Relaxed structures from a DFT study of gaseous SiI(OMe); name: iodo(methoxo)silicon

They can include metastable forms and fragments. An ion may have rearranged or come apart. Learned potentials proposed many of the starting structures.

The neutral form of SiI(OMe) (1 C, 3 H, 1 I, 1 O and 1 Si atoms, singlet), relaxed in ωB97X-D3(BJ):
7
pbc="F F F"
Si -1.74 0.294 1.049
I -1.889 1.852 -0.903
C 0.775 -0.424 -0.077
O -0.31 -0.439 0.84
H 0.912 -1.434 -0.466
H 0.577 0.267 -0.899
H 1.675 -0.116 0.457

The cation of SiI(OMe) (1 C, 3 H, 1 I, 1 O and 1 Si atoms, charge +1, doublet), relaxed in ωB97X-D3(BJ):
7
pbc="F F F"
Si -1.342 0.94 0.699
I -3.125 1.931 -0.464
C 0.971 -0.623 -0.036
O -0.254 0.157 -0.096
H 0.747 -1.592 -0.476
H 1.713 -0.09 -0.627
H 1.29 -0.723 0.999

The anion of SiI(OMe) (1 C, 3 H, 1 I, 1 O and 1 Si atoms, charge -1, doublet), relaxed in ωB97X-D3(BJ):
7
pbc="F F F"
Si -1.967 -0.008 0.343
I -1.541 1.993 -1.407
C 0.741 -0.407 0.182
O -0.387 -0.12 0.967
H 0.551 -1.248 -0.501
H 1.026 0.461 -0.425
H 1.577 -0.671 0.841
